Relaxed structures: Fm-3m RbBr(100) on Pm-3m CsPbF3(100)

5 cells of RbBr(100) on 5 of CsPbF3(100), with [03-1] along [012]; the film is strained by −1.0% and −1.0% in the plane and +0.4% along its normal. The learned potential PET-MAD placed the film on the substrate, for up to three pairs of terminations. DFT then relaxed up to 6 Å on each side of the interface, with the rest of the substrate held and the rest of the film rigid, and the same atoms of each slab alone.

The interface (30 Br, 20 Cs, 60 F, 20 Pb and 30 Rb atoms), relaxed in r2SCAN+rVV10:
160
Lattice="4.8015 9.603 0 -9.603 4.8015 0 0 0 50.4" pbc="T T F"
Pb -2.411 2.399 6.896
Pb -7.212 7.2 6.896
Pb -2.411 7.2 6.896
Pb 2.391 7.2 6.896
Pb -2.411 12.002 6.896
F -0.001 2.4 7.305
F -7.214 4.804 7.305
F -2.412 4.804 7.305
F 2.389 4.804 7.305
F -4.802 7.201 7.305
F -0.001 7.201 7.305
F -2.412 9.605 7.305
F 2.389 9.605 7.305
F -4.802 12.003 7.305
F -0.001 12.003 7.305
F -2.404 2.399 9.103
F -7.206 7.201 9.103
F -2.404 7.201 9.103
F 2.397 7.201 9.103
F -2.404 12.002 9.103
Cs -4.807 4.801 9.244
Cs -0.005 4.801 9.244
Cs -4.807 9.602 9.244
Cs -0.005 9.602 9.244
Cs 4.796 9.602 9.244
F -4.801 2.401 11.594
Pb -2.401 2.401 11.594
F 0 2.401 11.594
F -7.202 4.801 11.594
F -2.401 4.801 11.594
F 2.401 4.801 11.594
Pb -7.202 7.202 11.594
F -4.801 7.202 11.594
Pb -2.401 7.202 11.594
F 0 7.202 11.594
Pb 2.401 7.202 11.594
F -2.401 9.603 11.594
F 2.401 9.603 11.594
F -4.801 12.004 11.594
Pb -2.401 12.004 11.594
Cs 0 0 13.994
F -2.401 2.401 13.994
Cs -4.801 4.801 13.994
Cs 0 4.801 13.994
F -7.202 7.202 13.994
F -2.401 7.202 13.994
F 2.401 7.202 13.994
Cs -4.801 9.603 13.994
Cs 0 9.603 13.994
F -2.401 12.004 13.994
F -4.801 2.401 16.395
Pb -2.401 2.401 16.395
F 0 2.401 16.395
F -7.202 4.801 16.395
F -2.401 4.801 16.395
F 2.401 4.801 16.395
Pb -7.202 7.202 16.395
F -4.801 7.202 16.395
Pb -2.401 7.202 16.395
F 0 7.202 16.395
Pb 2.401 7.202 16.395
F -2.401 9.603 16.395
F 2.401 9.603 16.395
F -4.801 12.004 16.395
Pb -2.401 12.004 16.395
Cs 0 0 18.796
F -2.401 2.401 18.796
Cs -4.801 4.801 18.796
Cs 0 4.801 18.796
F -7.202 7.202 18.796
F -2.401 7.202 18.796
F 2.401 7.202 18.796
Cs -4.801 9.603 18.796
Cs 0 9.603 18.796
F -2.401 12.004 18.796
F 0.005 7.243 20.705
F 2.38 9.59 20.712
F -4.799 2.409 20.768
F -2.397 9.586 20.767
F -0.003 2.359 21.036
F -7.181 4.78 21.032
F -2.38 4.783 20.967
F -4.778 7.224 21.048
F -4.808 12.012 20.974
F 2.357 4.806 21.055
Pb -7.198 7.206 21.099
Pb -2.506 2.394 21.181
Pb -2.267 7.193 21.187
Pb 2.39 7.324 21.193
Pb -2.412 11.888 21.176
Cs 0.08 4.52 23.147
Cs -9.337 4.89 23.12
Cs -4.938 5.025 23.112
Cs -5.026 9.471 23.132
Cs 0.004 9.654 23.14
F -3.388 2.725 23.508
F -1.26 6.972 23.475
F 2.65 8.339 23.483
F -2.695 11.018 23.504
F -7.22 7.224 23.584
Br -3.898 6.873 26.129
Rb -4.115 3.314 26.24
Br -7.577 4.013 26.197
Br 2.851 5.752 26.184
Rb -0.597 6.462 26.203
Rb 3.242 9.05 26.23
Rb -3.213 10.337 26.22
Br -0.838 2.894 26.254
Rb -7.172 7.279 26.325
Br 0.015 9.694 26.614
Rb -0.922 2.963 29.698
Br -4.277 3.473 29.697
Rb -7.644 3.95 29.677
Rb 2.885 5.847 29.672
Br -0.477 6.335 29.685
Rb -3.824 6.84 29.654
Br 3.39 9.199 29.694
Br -3.35 10.202 29.691
Br -7.172 7.298 29.762
Rb 0.02 9.704 29.861
Br -0.939 2.983 33.146
Rb -4.3 3.464 33.146
Br -7.661 3.944 33.146
Br 2.902 5.864 33.146
Rb -0.459 6.345 33.146
Br -3.82 6.825 33.146
Rb -7.181 7.305 33.146
Rb 3.382 9.226 33.146
Br 0.021 9.706 33.146
Rb -3.34 10.186 33.146
Rb -0.939 2.983 36.588
Br -4.3 3.464 36.588
Rb -7.661 3.944 36.588
Rb 2.902 5.864 36.588
Br -0.459 6.345 36.588
Rb -3.82 6.825 36.588
Br -7.181 7.305 36.588
Br 3.382 9.226 36.588
Rb 0.021 9.706 36.588
Br -3.34 10.186 36.588
Br -0.943 2.982 40.031
Rb -4.288 3.471 40.038
Br -7.665 3.943 40.031
Br 2.898 5.863 40.031
Rb -0.447 6.352 40.038
Br -3.824 6.823 40.031
Rb -7.169 7.312 40.038
Rb 3.394 9.233 40.038
Br 0.017 9.704 40.031
Rb -3.328 10.193 40.038
Rb -0.938 2.982 43.463
Br -4.299 3.461 43.464
Rb -7.66 3.943 43.463
Rb 2.903 5.863 43.463
Br -0.458 6.342 43.464
Rb -3.819 6.824 43.463
Br -7.18 7.302 43.464
Br 3.383 9.223 43.464
Rb 0.023 9.704 43.463
Br -3.339 10.183 43.464

The strained slab of Fm-3m RbBr(100) alone (30 Br and 30 Rb atoms), relaxed in r2SCAN+rVV10:
60
Lattice="4.8015 9.603 0 -9.603 4.8015 0 0 0 30.24" pbc="T T F"
Br -0.921 2.999 6.53
Rb -4.284 3.486 6.52
Br -7.643 3.967 6.523
Br 2.922 5.876 6.531
Rb -0.44 6.358 6.541
Br -3.801 6.849 6.525
Rb -7.166 7.324 6.536
Rb 3.4 9.24 6.54
Br 0.039 9.722 6.53
Rb -3.32 10.204 6.536
Rb -7.648 3.955 9.948
Rb -3.805 6.844 9.948
Rb -0.927 2.999 9.952
Br -4.286 3.483 9.952
Rb 2.912 5.881 9.951
Br -0.448 6.362 9.96
Br -7.169 7.321 9.957
Br 3.391 9.244 9.965
Rb 0.032 9.721 9.959
Br -3.328 10.201 9.96
Br -0.943 2.989 13.401
Rb -4.304 3.47 13.401
Br -7.665 3.95 13.401
Br 2.899 5.87 13.401
Rb -0.462 6.351 13.401
Br -3.823 6.831 13.401
Rb -7.184 7.311 13.401
Rb 3.379 9.231 13.401
Br 0.018 9.711 13.401
Rb -3.343 10.192 13.401
Rb -0.943 2.989 16.844
Br -4.304 3.47 16.844
Rb -7.665 3.95 16.844
Rb 2.899 5.87 16.844
Br -0.462 6.351 16.844
Rb -3.823 6.831 16.844
Br -7.184 7.311 16.844
Br 3.379 9.231 16.844
Rb 0.018 9.711 16.844
Br -3.343 10.192 16.844
Br -0.946 2.988 20.286
Rb -4.292 3.477 20.293
Br -7.668 3.949 20.286
Br 2.895 5.869 20.286
Rb -0.451 6.358 20.293
Br -3.827 6.829 20.286
Rb -7.173 7.318 20.293
Rb 3.391 9.239 20.293
Br 0.014 9.71 20.286
Rb -3.331 10.199 20.293
Rb -0.941 2.988 23.718
Br -4.303 3.467 23.72
Rb -7.663 3.949 23.718
Rb 2.9 5.869 23.718
Br -0.462 6.348 23.72
Rb -3.822 6.83 23.718
Br -7.184 7.308 23.72
Br 3.38 9.229 23.72
Rb 0.019 9.71 23.718
Br -3.342 10.189 23.72

The interface (30 Br, 20 Cs, 60 F, 20 Pb and 30 Rb atoms), relaxed in r2SCAN+rVV10:
160
Lattice="4.8015 9.603 0 -9.603 4.8015 0 0 0 50.4" pbc="T T F"
F -2.426 2.401 6.656
F -7.227 7.202 6.656
F -2.426 7.202 6.656
F 2.376 7.202 6.656
F -2.426 12.004 6.656
Cs -9.581 4.804 6.82
Cs -4.78 4.804 6.82
Cs 0.022 4.804 6.82
Cs -4.78 9.606 6.82
Cs 0.022 9.606 6.82
F 0.057 2.371 8.842
F -7.257 4.824 8.847
F -2.455 4.824 8.847
F 2.346 4.824 8.847
F -4.745 7.172 8.842
F 0.057 7.172 8.842
F -2.455 9.626 8.847
F 2.346 9.626 8.847
F -4.745 11.974 8.842
F 0.057 11.974 8.842
Pb -2.368 2.416 8.955
Pb -7.169 7.218 8.955
Pb -2.368 7.218 8.955
Pb 2.434 7.218 8.955
Pb -2.368 12.019 8.955
Cs 0 0 11.496
F -2.401 2.401 11.496
Cs -4.801 4.801 11.496
Cs 0 4.801 11.496
F -7.202 7.202 11.496
F -2.401 7.202 11.496
F 2.401 7.202 11.496
Cs -4.801 9.603 11.496
Cs 0 9.603 11.496
F -2.401 12.004 11.496
F -4.801 2.401 13.897
Pb -2.401 2.401 13.897
F 0 2.401 13.897
F -7.202 4.801 13.897
F -2.401 4.801 13.897
F 2.401 4.801 13.897
Pb -7.202 7.202 13.897
F -4.801 7.202 13.897
Pb -2.401 7.202 13.897
F 0 7.202 13.897
Pb 2.401 7.202 13.897
F -2.401 9.603 13.897
F 2.401 9.603 13.897
F -4.801 12.004 13.897
Pb -2.401 12.004 13.897
Cs 0 0 16.297
F -2.401 2.401 16.297
Cs -4.801 4.801 16.297
Cs 0 4.801 16.297
F -7.202 7.202 16.297
F -2.401 7.202 16.297
F 2.401 7.202 16.297
Cs -4.801 9.603 16.297
Cs 0 9.603 16.297
F -2.401 12.004 16.297
F -4.801 2.401 18.698
Pb -2.401 2.401 18.698
F 0 2.401 18.698
F -7.202 4.801 18.698
F -2.401 4.801 18.698
F 2.401 4.801 18.698
Pb -7.202 7.202 18.698
F -4.801 7.202 18.698
Pb -2.401 7.202 18.698
F 0 7.202 18.698
Pb 2.401 7.202 18.698
F -2.401 9.603 18.698
F 2.401 9.603 18.698
F -4.801 12.004 18.698
Pb -2.401 12.004 18.698
Cs -0.018 0.095 21.042
Cs -4.721 4.819 21.016
Cs -0.002 9.492 21.027
Cs -4.904 9.614 21.043
F -2.428 11.994 21.136
F -2.272 2.574 21.208
F 2.279 7.033 21.209
F -2.231 7.078 21.209
F -7.399 7.313 21.206
Cs -0.003 4.808 21.347
F -7.161 4.759 22.834
F -2.447 9.64 22.824
F -0.038 11.961 22.786
F -4.798 7.204 22.904
F 2.383 9.615 22.925
F -4.759 12.048 22.858
Pb -2.396 12 23.304
F -0.02 2.2 23.402
Pb -2.548 2.384 23.426
F -2.642 4.826 23.368
Pb -7.189 7.072 23.432
Pb 2.508 7.242 23.439
Pb -2.451 7.325 23.43
F 0.017 7.412 23.398
F -7.042 9.584 23.402
Rb 0.274 8.173 26.342
Rb -0.508 1.5 26.377
Rb -3.465 5.229 26.361
Rb -6.399 9.24 26.383
Br 0.793 11.506 26.549
Br -0.133 4.837 26.581
Br -6.793 5.764 26.601
Br 3.732 7.776 26.608
Br -3.066 8.695 26.571
Rb -2.546 12.032 26.895
Br -0.611 1.466 29.918
Br -3.525 5.282 29.912
Br 0.305 8.201 29.912
Br -6.387 9.175 29.92
Rb -0.151 4.833 29.965
Rb -6.862 5.825 30.006
Rb 3.651 7.733 30.007
Rb -3.046 8.637 29.993
Rb 0.84 11.535 29.98
Br -2.558 12.03 30.124
Rb -0.65 1.472 33.425
Br -0.17 4.833 33.425
Rb -3.531 5.313 33.425
Br -6.892 5.793 33.425
Br 3.671 7.714 33.425
Rb 0.31 8.194 33.425
Br -3.051 8.674 33.425
Rb -6.412 9.154 33.425
Br 0.791 11.555 33.425
Rb -2.571 12.035 33.425
Br -0.65 1.472 36.868
Rb -0.17 4.833 36.868
Br -3.531 5.313 36.868
Rb -6.892 5.793 36.868
Rb 3.671 7.714 36.868
Br 0.31 8.194 36.868
Rb -3.051 8.674 36.868
Br -6.412 9.154 36.868
Rb 0.791 11.555 36.868
Br -2.571 12.035 36.868
Rb -0.638 1.479 40.317
Br -0.173 4.832 40.31
Rb -3.519 5.321 40.317
Br -6.895 5.792 40.31
Br 3.668 7.713 40.31
Rb 0.322 8.202 40.317
Br -3.054 8.673 40.31
Rb -6.4 9.162 40.317
Br 0.787 11.554 40.31
Rb -2.559 12.043 40.317
Br -0.649 1.469 43.744
Rb -0.168 4.832 43.743
Br -3.53 5.31 43.744
Rb -6.89 5.792 43.743
Rb 3.673 7.713 43.743
Br 0.311 8.191 43.744
Rb -3.049 8.673 43.743
Br -6.411 9.152 43.744
Rb 0.792 11.554 43.743
Br -2.57 12.033 43.744
